Relaxed point defects in Mg2CdSeS2 (Cmc21)

Each is one defect in a periodic cell, named by the atoms that it adds and removes. Nearby atoms may have rearranged, and its site needn't be the most stable one. Unless it was free, the lattice is the bulk crystal's, which may come from another functional.

Li in place of one Mg atom (Cd8LiMg15S16Se8, charge +1), relaxed in r2SCAN+rVV10:
48
Lattice="0 -7.112 6.6439 0 -7.112 -6.6439 12.3793 0 0" pbc="T T T"
S 8.303 -9.535 -4.193
S 10.251 -5.997 -4.221
S 4.033 -9.511 -4.143
S 2.197 -5.985 -4.09
Se 6.21 -5.819 -4.117
Se 12.37 -9.469 -4.012
Cd 6.191 -8.344 -3.386
Mg 10.203 -8.273 -3.358
Cd 0.041 -4.931 -3.448
Mg 2.134 -8.242 -3.314
Mg 4.063 -4.668 -3.34
Mg 8.357 -4.705 -3.344
Se 0.338 -12.775 -0.935
S 4.16 -11.752 -0.864
S 8.541 -11.8 -0.889
S 2.201 -8.247 -0.866
S 10.197 -8.213 -0.909
S 8.307 -4.693 -0.903
S 4.095 -4.643 -0.897
S 10.073 -1.255 -0.899
Se 0.008 -4.825 -0.78
Se 6.157 -1.158 -0.816
Se 6.195 -8.406 -0.744
Cd 6.306 -12.812 -0.123
Mg 2.216 -5.921 -0.089
Cd 6.213 -5.878 -0.096
Mg 10.263 -13.263 -0.001
Mg 8.355 -9.542 0.004
Cd 0.002 -8.883 0.028
Mg 10.185 -5.921 -0.027
Mg 8.203 -2.453 0.016
Cd 12.179 -2.326 -0.015
Mg 4.059 -9.549 0.076
Mg 4.366 -2.546 0.169
Li 2.581 -13.004 0.268
S 2.241 -5.934 2.337
S 8.299 -9.546 2.428
S 10.229 -6.014 2.41
S 3.959 -9.47 2.53
Se 12.325 -9.457 2.532
Se 6.219 -5.811 2.547
Cd 0.045 -4.946 3.08
Cd 6.166 -8.37 3.16
Mg 2.038 -8.153 3.241
Mg 10.166 -8.283 3.312
Mg 8.378 -4.7 3.316
Mg 4.08 -4.688 3.382
S 1.456 -7.65 5.66

Li in place of one Mg atom (Cd8LiMg15S16Se8, charge +3), relaxed in r2SCAN+rVV10:
48
Lattice="0 -7.112 6.6439 0 -7.112 -6.6439 12.3793 0 0" pbc="T T T"
S 8.419 -9.552 -4.169
S 4.098 -9.477 -4.202
S 2.121 -5.948 -4.176
S 10.297 -6.097 -4.056
Se 6.175 -5.866 -4.137
Se 0.205 -9.804 -3.486
Cd 6.269 -8.405 -3.4
Cd 0.041 -4.906 -3.351
Mg 2.32 -8.146 -3.28
Mg 8.319 -4.782 -3.264
Mg 4.026 -4.705 -3.336
Mg 10.257 -8.377 -3.144
Se 0.661 -11.132 -1.501
S 2.844 -11.363 -1.168
S 8.563 -11.796 -0.859
S 2.115 -7.964 -0.883
S 4.169 -4.601 -0.912
S 2.197 -1.109 -0.853
Se 6.138 -8.486 -0.752
S 8.216 -4.771 -0.848
Se 6.228 -1.333 -0.829
S 10.205 -1.183 -0.817
S 10.211 -8.328 -0.744
Cd 0.061 -2.267 -0.706
Se 12.28 -4.844 -0.619
Mg 2.271 -5.751 -0.093
Cd 6.679 -13.205 -0.005
Mg 3.865 -9.314 0.025
Mg 10.031 -6.043 -0.01
Cd 6.122 -5.932 0.042
Mg 8.318 -2.534 0.038
Mg 4.068 -2.373 0.015
Mg 8.286 -9.564 0.104
Li 2.438 -13.322 0.21
Mg 10.071 -13.288 0.223
Cd 0.073 -8.929 0.192
Cd 12.335 -5.208 2.246
S 2.231 -6.111 2.311
S 4.044 -9.58 2.401
S 10.067 -6.085 2.437
S 8.318 -9.636 2.507
Se 12.377 -9.421 2.748
Se 6.103 -5.834 2.722
Cd 6.178 -8.442 3.158
Mg 3.908 -4.638 3.182
Mg 8.29 -4.696 3.339
Mg 2.255 -8.296 3.375
Mg 10.126 -8.317 3.365

Li in place of one Mg atom (Cd8LiMg15S16Se8, charge +2, atomic moments summing to 0.6 μB), relaxed in r2SCAN+rVV10:
48
Lattice="0 -7.112 6.6439 0 -7.112 -6.6439 12.3793 0 0" pbc="T T T"
S 4.046 -9.496 -4.21
S 8.343 -9.535 -4.176
S 2.116 -5.93 -4.176
S 10.266 -6.007 -4.101
Se 6.18 -5.85 -4.088
Se 0.031 -9.463 -3.994
Cd 6.196 -8.413 -3.379
Mg 2.191 -8.181 -3.364
Mg 10.219 -8.309 -3.255
Cd 0.04 -4.854 -3.323
Mg 4.004 -4.701 -3.329
Mg 8.332 -4.729 -3.246
Se 0.83 -11.417 -1.314
S 3.022 -11.487 -1.112
S 8.518 -11.802 -0.857
S 2.144 -8.034 -0.949
S 4.138 -4.631 -0.897
S 2.142 -1.167 -0.876
S 10.213 -8.322 -0.826
S 8.279 -4.785 -0.818
Se 6.219 -1.345 -0.82
S 10.251 -1.188 -0.813
Se 6.148 -8.494 -0.727
Se 12.296 -4.834 -0.655
Mg 2.212 -5.818 -0.121
Cd 0.06 -2.275 -0.103
Cd 6.663 -13.225 0.048
Mg 3.874 -9.348 0.038
Cd 0.08 -9.081 0.012
Mg 10.137 -6.054 0.027
Cd 6.14 -5.918 0.002
Mg 8.344 -2.52 0.029
Mg 4.031 -2.38 -0.001
Mg 8.328 -9.551 0.1
Li 2.284 -13.382 0.209
Mg 10.094 -13.27 0.182
S 2.22 -6.122 2.289
S 4.028 -9.559 2.429
S 8.337 -9.576 2.518
S 10.172 -6.042 2.484
Se 12.366 -9.433 2.589
Cd 0.036 -4.994 2.561
Se 6.142 -5.825 2.685
Cd 6.169 -8.419 3.159
Mg 3.924 -4.678 3.15
Mg 8.331 -4.69 3.326
Mg 2.157 -8.32 3.36
Mg 10.217 -8.309 3.373

Li in place of one Mg atom (Cd16LiMg31S32Se16, charge -1), relaxed in r2SCAN+rVV10:
96
Lattice="0 -14.2241 0 -12.3793 -7.112 0 0 -7.112 -13.2878" pbc="T T T"
Li -10.189 -13.112 -13.267
S -10.231 -20.199 -10.851
S -8.353 -16.641 -10.851
S -8.346 -23.753 -10.847
S -2.159 -20.19 -10.847
S -4.048 -16.639 -10.846
S -10.225 -13.089 -10.844
S -2.162 -13.084 -10.847
Se -6.193 -12.93 -10.75
S -4.038 -9.527 -10.846
Se -0.007 -9.382 -10.754
Se -6.194 -20.048 -10.744
Se -0.015 -16.496 -10.747
Cd -12.34 -26.195 -10.117
Cd -6.2 -22.62 -10.096
Cd -6.209 -15.492 -10.102
Cd -0.005 -11.938 -10.098
Mg -10.236 -22.482 -9.983
Mg -8.353 -18.91 -9.978
Mg -4.035 -18.916 -9.971
Mg -2.16 -15.362 -9.974
Mg -10.232 -15.325 -9.983
Mg -8.382 -11.824 -9.983
Mg -4.045 -11.805 -9.972
Mg -2.152 -8.241 -9.978
S -10.231 -22.474 -7.534
S -8.349 -18.919 -7.532
S -4.042 -18.918 -7.522
S -10.231 -15.37 -7.522
S -2.162 -15.36 -7.525
S -8.343 -11.803 -7.52
S -4.04 -11.807 -7.521
S -2.159 -8.25 -7.525
Se -6.195 -15.511 -7.43
Se -0.008 -11.955 -7.438
Se -6.191 -8.397 -7.431
Se -0.015 -4.839 -7.43
Cd -6.198 -20.057 -6.759
Cd -0.005 -16.505 -6.766
Cd -6.198 -12.946 -6.761
Cd -0.002 -9.392 -6.758
Mg -10.235 -13.085 -6.66
Mg -10.233 -20.198 -6.649
Mg -8.352 -16.644 -6.644
Mg -4.041 -16.641 -6.643
Mg -2.156 -13.086 -6.641
Mg -8.349 -9.529 -6.65
Mg -4.039 -9.53 -6.643
Mg -2.157 -5.973 -6.642
S -10.233 -20.196 -4.221
S -8.347 -16.644 -4.204
S -4.041 -16.64 -4.197
S -10.231 -13.087 -4.207
S -2.153 -13.084 -4.202
S -8.347 -9.524 -4.209
S -4.044 -9.528 -4.199
S -2.159 -5.972 -4.197
Se -6.195 -12.941 -4.101
Se -0.008 -9.393 -4.105
Se -6.199 -5.826 -4.107
Se -0.002 -2.269 -4.11
Cd -12.373 -19.071 -3.362
Cd -6.201 -15.509 -3.424
Cd -6.201 -8.387 -3.42
Cd -0.002 -4.829 -3.429
Mg -8.364 -18.923 -3.283
Mg -10.233 -15.366 -3.321
Mg -2.152 -15.358 -3.316
Mg -8.353 -11.799 -3.323
Mg -4.033 -11.809 -3.321
Mg -2.155 -8.252 -3.319
Mg -10.225 -8.236 -3.292
Mg -4.045 -4.695 -3.316
S -8.36 -18.924 -0.882
S -10.235 -15.362 -0.879
S -2.153 -15.364 -0.877
S -8.343 -11.809 -0.879
S -4.04 -11.81 -0.879
S -10.218 -8.236 -0.89
S -2.153 -8.25 -0.878
S -4.042 -4.7 -0.876
Se -6.196 -15.509 -0.771
Se -6.187 -8.394 -0.77
Se -0.01 -4.83 -0.776
Se -12.337 -19.107 -0.746
Cd -6.192 -12.945 -0.121
Cd -0.005 -9.452 -0.135
Cd -12.327 -9.345 -0.141
Cd -6.247 -5.806 -0.139
Mg -8.361 -16.687 -0.018
Mg -10.235 -13.088 -0.013
Mg -2.121 -13.07 -0.017
Mg -8.38 -9.507 -0.023
Mg -4.036 -9.53 -0.008
Mg -2.157 -5.975 -0.007
Mg -4.032 -2.42 -0.009

Tl in place of one Cd atom (Cd7Mg16S16Se8Tl, charge +1), relaxed in r2SCAN+rVV10:
48
Lattice="0 -7.112 6.6439 0 -7.112 -6.6439 12.3793 0 0" pbc="T T T"
S 4.035 -9.529 -4.209
S 8.343 -9.53 -4.208
S 2.138 -5.97 -4.197
S 10.238 -5.969 -4.197
Se -0.001 -9.393 -4.092
Se 6.187 -5.856 -4.135
Cd 6.189 -8.407 -3.435
Tl 12.378 -4.783 -3.398
Mg 2.159 -8.285 -3.313
Mg 10.218 -8.284 -3.313
Mg 4.078 -4.684 -3.321
Mg 8.297 -4.685 -3.32
S 4.036 -11.808 -0.893
S 8.337 -11.808 -0.892
S 2.148 -8.252 -0.877
S 10.226 -8.253 -0.878
S 4.036 -4.695 -0.889
S 8.336 -4.694 -0.888
S 2.155 -1.144 -0.872
S 10.22 -1.145 -0.873
Se 12.376 -11.967 -0.763
Se 6.188 -8.394 -0.786
Se 6.188 -1.291 -0.805
Se 12.375 -4.828 -0.73
Cd 6.186 -12.96 -0.153
Cd 12.377 -9.405 -0.199
Cd 6.186 -5.842 -0.121
Cd 12.378 -2.214 -0.088
Mg 2.165 -13.083 -0.039
Mg 10.208 -13.084 -0.039
Mg 4.044 -9.538 -0.017
Mg 8.33 -9.538 -0.015
Mg 2.201 -5.995 0.008
Mg 10.17 -5.996 0.007
Mg 4.051 -2.423 -0.004
Mg 8.324 -2.423 -0.004
S 4.037 -9.541 2.427
S 8.34 -9.542 2.428
S 2.132 -5.981 2.442
S 10.243 -5.981 2.441
Se 12.378 -9.344 2.51
Se 6.188 -5.83 2.53
Cd 6.188 -8.387 3.185
Cd 12.377 -4.839 3.226
Mg 2.209 -8.24 3.337
Mg 10.167 -8.24 3.336
Mg 4.035 -4.696 3.306
Mg 8.34 -4.696 3.307

Tl in place of one Cd atom (Cd7Mg16S16Se8Tl, atomic moments summing to 0.7 μB), relaxed in r2SCAN+rVV10:
48
Lattice="0 -7.112 6.6439 0 -7.112 -6.6439 12.3793 0 0" pbc="T T T"
S 2.316 -6.07 -4.277
S 10.091 -6.056 -4.268
S 4.065 -9.563 -4.222
S 8.32 -9.558 -4.218
Se 0.002 -9.37 -4.064
Se 6.2 -5.838 -4.108
Tl 0.018 -4.814 -3.475
Cd 6.191 -8.388 -3.449
Mg 2.198 -8.289 -3.331
Mg 10.187 -8.28 -3.331
Mg 4.068 -4.705 -3.331
Mg 8.329 -4.701 -3.327
S 4.053 -11.806 -0.9
S 8.327 -11.805 -0.895
S 2.171 -8.249 -0.893
S 10.205 -8.248 -0.892
S 4.031 -4.702 -0.893
S 8.347 -4.699 -0.888
S 2.147 -1.168 -0.897
S 10.229 -1.164 -0.892
Se 0.002 -11.961 -0.774
Se 6.188 -8.397 -0.791
Se 6.189 -1.286 -0.798
Se -0.001 -4.838 -0.649
Cd 12.377 -9.386 -0.189
Mg 2.179 -13.107 -0.054
Cd 6.189 -12.957 -0.115
Cd 6.189 -5.836 -0.144
Cd 12.377 -2.26 -0.075
Mg 10.203 -13.102 -0.047
Mg 4.04 -9.539 -0.012
Mg 8.336 -9.538 -0.009
Mg 2.174 -5.991 0.022
Mg 10.203 -5.99 0.024
Mg 4.04 -2.428 -0.016
Mg 8.337 -2.426 -0.012
S 4.029 -9.546 2.432
S 8.35 -9.543 2.435
Se 12.377 -9.214 2.463
S 2.182 -5.955 2.463
S 10.2 -5.953 2.465
Se 6.194 -5.872 2.513
Cd 6.189 -8.419 3.19
Cd 0.002 -4.838 3.184
Mg 2.181 -8.229 3.314
Mg 10.196 -8.226 3.318
Mg 4.078 -4.704 3.311
Mg 8.306 -4.699 3.316

Tl in place of one Cd atom (Cd15Mg32S32Se16Tl, charge -1), relaxed in r2SCAN+rVV10:
96
Lattice="0 -14.2241 0 -12.3793 -7.112 0 0 -7.112 -13.2878" pbc="T T T"
Mg -8.336 -23.746 -13.271
Mg -8.331 -16.631 -13.27
Mg -4.042 -16.634 -13.27
Cd 0 -16.554 -13.266
Mg -4.047 -9.519 -13.27
S -2.537 -20.338 -11.006
S -9.832 -13.232 -11.011
S -10.264 -20.194 -10.886
S -2.114 -13.081 -10.886
S -8.336 -23.746 -10.831
S -8.314 -16.699 -10.834
S -4.043 -16.634 -10.83
S -4.063 -9.585 -10.834
Se 0 -9.339 -10.789
Se -6.276 -20.059 -10.717
Se -0.001 -16.554 -10.651
Se -6.1 -12.947 -10.717
Cd -6.178 -22.613 -10.082
Cd -6.201 -15.501 -10.082
Cd 0.001 -11.904 -10.108
Mg -10.257 -22.47 -9.994
Mg -8.409 -18.947 -9.957
Mg -4.124 -18.917 -9.973
Mg -10.178 -15.368 -10.017
Mg -2.122 -15.357 -9.994
Mg -8.252 -11.805 -9.974
Mg -3.968 -11.833 -9.957
Mg -2.199 -8.254 -10.016
Tl -12.373 -26.57 -9.833
S -10.235 -15.324 -7.552
S -2.143 -8.212 -7.551
S -10.206 -22.438 -7.532
S -8.359 -18.896 -7.513
S -4.035 -18.908 -7.522
S -2.173 -15.326 -7.531
S -8.344 -11.796 -7.523
S -4.02 -11.784 -7.512
Se -6.192 -15.494 -7.419
Se 0.001 -11.919 -7.445
Se -6.186 -8.383 -7.42
Cd -6.196 -20.038 -6.777
Cd -6.182 -12.925 -6.777
Cd 0.001 -9.354 -6.765
Se 0 -4.764 -6.768
Mg -8.363 -16.61 -6.659
Cd 0.001 -16.368 -6.71
Mg -4.015 -9.498 -6.658
Mg -10.235 -20.174 -6.64
Mg -4.034 -16.631 -6.647
Mg -2.143 -13.062 -6.64
Mg -8.344 -9.519 -6.647
Mg -10.171 -13.094 -6.542
Mg -2.208 -5.982 -6.542
S -10.228 -20.163 -4.2
S -8.343 -16.619 -4.215
S -4.047 -16.634 -4.204
S -2.152 -13.051 -4.201
S -8.332 -9.523 -4.205
S -4.037 -9.507 -4.214
S -10.122 -13.135 -4.1
Se -6.178 -12.929 -4.119
Se 0 -9.38 -4.102
S -2.258 -6.022 -4.1
Se -6.202 -5.818 -4.119
Se -0.001 -16.365 -4.037
Cd 0 -4.802 -3.752
Mg -8.335 -18.891 -3.359
Cd -6.193 -15.484 -3.437
Cd 0 -11.932 -3.388
Mg -4.045 -11.779 -3.357
Cd -6.187 -8.372 -3.437
Mg -10.226 -15.396 -3.257
Mg -2.187 -15.327 -3.319
Mg -8.301 -11.784 -3.273
Mg -2.154 -8.283 -3.258
Mg -10.193 -8.216 -3.32
Mg -4.079 -4.672 -3.273
Se 0.001 -4.836 -0.96
S -8.311 -18.882 -0.927
S -2.168 -15.388 -0.896
S -4.067 -11.77 -0.925
S -10.211 -8.278 -0.897
Se -6.192 -15.485 -0.779
S -10.248 -15.394 -0.825
S -8.33 -11.799 -0.844
Se -6.187 -8.373 -0.779
S -2.13 -8.282 -0.825
S -4.049 -4.687 -0.844
Se 0.001 -11.983 -0.743
Cd 0 -2.321 -0.18
Mg -10.266 -13.07 -0.055
Mg -2.209 -13.099 -0.06
Cd -6.169 -12.93 -0.076
Mg -10.168 -5.988 -0.063
Mg -2.112 -5.958 -0.055
Cd -6.209 -5.819 -0.076

Ag in place of one Cd atom (AgCd7Mg16S16Se8, charge +1, atomic moments summing to 1.4 μB), relaxed in r2SCAN+rVV10:
48
Lattice="0 -7.112 6.6439 0 -7.112 -6.6439 12.3793 0 0" pbc="T T T"
S 4.013 -9.513 -4.196
S 8.352 -9.543 -4.191
Se 12.375 -9.43 -4.138
S 10.154 -5.959 -4.138
S 2.191 -5.914 -4.143
Se 6.17 -5.859 -4.132
Ag 12.351 -4.996 -3.639
Cd 6.189 -8.409 -3.44
Mg 10.227 -8.277 -3.31
Mg 2.131 -8.245 -3.319
Mg 8.259 -4.679 -3.289
Mg 4.096 -4.647 -3.293
Se 12.368 -4.799 -0.964
S 4.027 -11.792 -0.904
S 8.347 -11.807 -0.896
S 2.134 -8.255 -0.874
S 10.25 -8.276 -0.865
S 4.05 -4.667 -0.861
S 8.323 -4.683 -0.856
S 2.167 -1.104 -0.862
S 10.224 -1.126 -0.859
Se 6.197 -8.38 -0.789
Se 6.198 -1.266 -0.788
Se 12.369 -11.969 -0.718
Cd 6.183 -12.93 -0.15
Cd 0.012 -2.235 -0.158
Cd 0.01 -9.416 -0.116
Mg 2.169 -5.965 -0.062
Mg 10.202 -5.984 -0.056
Cd 6.182 -5.841 -0.093
Mg 2.182 -13.054 0.032
Mg 10.187 -13.078 0.041
Mg 4.052 -9.522 -0.019
Mg 8.333 -9.539 -0.009
Mg 4.055 -2.391 0.008
Mg 8.333 -2.408 0.013
S 4.06 -9.511 2.426
S 8.335 -9.539 2.436
S 2.094 -5.988 2.395
S 10.28 -6.014 2.402
Se 0.021 -9.477 2.592
Se 6.181 -5.813 2.555
Cd 6.203 -8.37 3.202
Mg 10.193 -8.281 3.343
Mg 2.206 -8.249 3.338
Cd 12.371 -4.851 3.274
Mg 4 -4.696 3.294
Mg 8.37 -4.724 3.303

Ag in place of one Cd atom (AgCd15Mg32S32Se16, charge -1), relaxed in r2SCAN+rVV10:
96
Lattice="0 -14.2241 0 -12.3793 -7.112 0 0 -7.112 -13.2878" pbc="T T T"
Mg -8.356 -23.758 -13.282
Mg -2.147 -20.193 -13.259
Mg -8.353 -16.636 -13.28
Mg -4.029 -16.646 -13.283
Mg -10.239 -13.082 -13.262
Mg -4.03 -9.523 -13.28
S -2.19 -20.207 -10.863
S -10.196 -13.1 -10.865
S -8.341 -23.743 -10.842
S -10.224 -20.194 -10.849
S -8.347 -16.644 -10.838
S -4.047 -16.632 -10.842
S -2.164 -13.083 -10.848
S -4.036 -9.531 -10.838
Se -6.196 -20.041 -10.735
Se -0.004 -16.521 -10.717
Se -6.192 -12.924 -10.733
Se -0.004 -9.391 -10.745
Cd -6.188 -22.609 -10.089
Ag -0.001 -19.136 -10.106
Cd -6.198 -15.493 -10.089
Cd -0.005 -11.955 -10.096
Mg -10.265 -22.488 -9.984
Mg -8.351 -18.916 -9.968
Mg -4.004 -18.924 -9.978
Mg -2.122 -15.378 -9.984
Mg -10.232 -15.325 -9.983
Mg -8.388 -11.811 -9.976
Mg -4.035 -11.802 -9.967
Mg -2.153 -8.207 -9.983
S -10.231 -22.469 -7.528
S -8.346 -18.916 -7.519
S -4.043 -18.92 -7.521
S -10.222 -15.357 -7.526
S -2.154 -15.358 -7.527
S -8.344 -11.808 -7.519
S -4.04 -11.803 -7.519
S -2.162 -8.244 -7.526
Se -6.189 -15.509 -7.422
Se -0.004 -11.945 -7.43
Se -6.196 -8.399 -7.422
Se -0.003 -4.856 -7.423
Cd -6.187 -20.056 -6.765
Cd -0.003 -16.546 -6.789
Cd -6.199 -12.943 -6.765
Cd -0.003 -9.37 -6.783
Mg -10.232 -20.201 -6.655
Mg -4.027 -16.644 -6.653
Mg -10.257 -13.069 -6.652
Mg -2.154 -13.089 -6.655
Mg -8.359 -9.532 -6.653
Mg -2.13 -5.956 -6.654
Mg -8.35 -16.635 -6.649
Mg -4.034 -9.523 -6.649
S -10.226 -20.195 -4.212
S -8.343 -16.64 -4.202
S -4.04 -16.639 -4.201
S -10.217 -13.088 -4.193
S -2.159 -13.083 -4.212
S -8.344 -9.526 -4.201
S -4.041 -9.528 -4.201
S -2.168 -5.975 -4.194
Se -6.191 -12.937 -4.1
Se -0.003 -9.378 -4.122
Se -6.195 -5.825 -4.1
Se -0.003 -2.257 -4.106
Cd -0.003 -4.829 -3.472
Cd -6.192 -15.501 -3.431
Cd -0.003 -11.943 -3.441
Cd -6.192 -8.389 -3.431
Mg -8.352 -18.916 -3.322
Mg -10.231 -15.363 -3.322
Mg -2.152 -15.358 -3.324
Mg -8.347 -11.803 -3.317
Mg -4.033 -11.804 -3.323
Mg -10.232 -8.246 -3.324
Mg -2.154 -8.249 -3.322
Mg -4.039 -4.691 -3.317
S -8.347 -18.919 -0.885
S -10.23 -15.365 -0.883
S -2.155 -15.36 -0.885
S -8.342 -11.804 -0.872
S -4.039 -11.807 -0.885
S -2.155 -8.253 -0.884
S -10.229 -8.25 -0.885
S -4.043 -4.692 -0.872
Se -6.193 -15.507 -0.773
Se -0.003 -11.946 -0.804
Se -6.191 -8.394 -0.772
Se -0.004 -4.838 -0.798
Cd -6.183 -12.941 -0.1
Cd -6.202 -5.828 -0.098
Cd -0.002 -2.274 -0.11
Mg -10.233 -13.09 -0.005
Cd -0.003 -9.395 -0.046
Mg -2.154 -5.979 -0.004

Bi in place of one Se atom (BiCd8Mg16S16Se7, charge +1), loosely relaxed in r2SCAN+rVV10:
48
Lattice="0 -7.112 6.6439 0 -7.112 -6.6439 12.3793 0 0" pbc="T T T"
S 2.197 -6.018 -4.381
S 10.177 -5.976 -4.276
S 4.036 -9.54 -4.205
S 8.326 -9.533 -4.175
Se 12.36 -9.323 -3.998
Se 6.139 -5.783 -3.91
Cd 0.019 -4.798 -3.913
Cd 6.175 -8.384 -3.472
Mg 2.178 -8.216 -3.361
Mg 10.181 -8.206 -3.322
Mg 3.881 -4.688 -3.315
Mg 8.376 -4.677 -3.319
Bi 0.341 -4.549 -1.101
S 4.192 -11.805 -0.896
S 2.227 -8.427 -0.926
S 10.149 -8.274 -0.883
S 8.748 -4.692 -0.872
S 3.092 -4.581 -0.948
S 10.156 -1.103 -0.888
S 2.129 -0.996 -0.867
Se 12.34 -11.958 -0.781
S 8.233 -11.86 -0.841
Se 6.2 -8.414 -0.8
Se 6.121 -1.441 -0.71
Cd 12.344 -9.4 -0.288
Mg 10.162 -13.072 -0.057
Mg 2.216 -12.959 -0.143
Mg 8.313 -9.608 0.038
Cd 6.898 -6.1 0.023
Mg 3.842 -2.411 0.027
Mg 8.366 -2.439 0.04
Cd 12.346 -2 0.019
Cd 6.172 -13.098 0.053
Mg 4.105 -9.596 0.067
Mg 10.497 -6.138 0.155
Mg 2.148 -6.416 0.307
Se 12.363 -9.271 2.36
S 4.023 -9.517 2.494
S 8.314 -9.513 2.476
S 10.215 -5.961 2.525
Se 6.204 -5.847 2.498
S 2.16 -5.986 2.628
Cd 12.366 -4.78 3.205
Cd 6.174 -8.392 3.289
Mg 10.231 -8.268 3.33
Mg 4.08 -4.673 3.322
Mg 2.103 -8.304 3.388
Mg 8.313 -4.677 3.375

Bi in place of one Se atom (BiCd8Mg16S16Se7, charge +3), loosely relaxed in r2SCAN+rVV10:
48
Lattice="0 -7.112 6.6439 0 -7.112 -6.6439 12.3793 0 0" pbc="T T T"
S 4.138 -9.532 -4.242
S 8.378 -9.545 -4.166
S 2.261 -6.031 -4.243
S 10.232 -6.014 -4.095
Se 6.24 -5.81 -4.077
Cd 0.059 -4.919 -4.137
Se 12.342 -9.467 -3.991
Cd 6.24 -8.357 -3.428
Mg 2.242 -8.305 -3.415
Mg 4.087 -4.633 -3.447
Mg 8.37 -4.652 -3.312
Mg 10.181 -8.251 -3.16
Cd 0.709 -2.851 -1.27
S 4.083 -11.757 -0.994
S 2.101 -8.248 -0.951
S 3.871 -4.566 -1.003
S 8.358 -4.666 -0.852
Se 6.17 -1.194 -0.912
S 8.367 -11.96 -0.843
Se 6.311 -8.315 -0.781
S 10.253 -1.331 -0.751
S 10.195 -8.256 -0.733
Se 12.354 -11.975 -0.539
Cd 6.023 -5.711 -0.358
Mg 4.106 -9.486 -0.153
Cd 6.137 -12.924 -0.073
Cd 12.367 -9.352 -0.096
Mg 2.269 -13.047 -0.045
Mg 8.36 -9.719 -0.019
Mg 2.333 -6.075 0.008
Mg 8.125 -2.369 0.038
Mg 4.114 -2.332 -0.019
Mg 10.182 -13.242 0.115
Mg 9.049 -6.546 0.529
Bi 11.082 -3.515 0.536
S 4.122 -9.51 2.274
Se 6.344 -5.846 2.317
S 8.427 -9.503 2.417
S 2.171 -5.865 2.379
S 10.307 -6.012 2.566
Se 0.143 -9.407 2.681
Cd 6.234 -8.38 3.09
Mg 2.392 -8.135 3.187
Mg 4.194 -4.703 3.22
Mg 10.287 -8.336 3.42
Mg 8.366 -4.694 3.401
Cd 0.106 -4.899 3.491
S 2.357 -8.133 5.61

Bi in place of one Se atom (BiCd8Mg16S16Se7, charge +2, atomic moments summing to 0.6 μB), loosely relaxed in r2SCAN+rVV10:
48
Lattice="0 -7.112 6.6439 0 -7.112 -6.6439 12.3793 0 0" pbc="T T T"
S 2.248 -5.994 -4.37
S 10.278 -5.99 -4.295
S 8.229 -9.519 -4.183
S 3.975 -9.512 -4.132
Se 12.336 -9.415 -4.047
Se 6.232 -5.769 -4.023
Cd 6.109 -8.329 -3.431
Mg 2.113 -8.169 -3.35
Mg 10.134 -8.239 -3.359
Cd 0.098 -4.969 -3.428
Mg 4.017 -4.667 -3.38
Mg 8.455 -4.655 -3.423
S 8.635 -4.575 -0.956
Se 0.022 -11.953 -0.89
S 4.093 -11.849 -0.883
S 8.21 -11.763 -0.921
S 10.11 -8.342 -0.907
S 4.05 -4.699 -0.904
S 2.125 -1.218 -0.875
S 10.135 -1.045 -0.892
S 1.944 -7.937 -0.829
Se 6.12 -1.31 -0.796
Se 5.955 -8.207 -0.739
Bi 0.544 -5.59 -0.662
Cd 6.418 -5.552 -0.426
Mg 2.176 -13.107 -0.135
Mg 10.166 -12.947 -0.088
Cd 6.208 -13.024 -0.015
Mg 3.971 -9.656 -0.028
Mg 8.128 -9.503 -0.036
Cd 12.247 -9.475 -0.04
Mg 8.301 -2.346 0.033
Mg 4.002 -2.458 0.076
Cd 12.292 -1.672 0.102
Mg 10.021 -6.208 0.161
Mg 3.656 -6.566 0.62
Se 6.058 -5.854 2.291
S 3.961 -9.463 2.377
S 8.269 -9.489 2.395
S 2.233 -6.036 2.532
S 10.129 -5.978 2.529
Se 12.301 -9.49 2.59
Cd 12.373 -4.908 3.088
Cd 6.146 -8.37 3.206
Mg 2.042 -8.315 3.347
Mg 10.169 -8.287 3.313
Mg 8.184 -4.693 3.289
Mg 4.051 -4.658 3.367
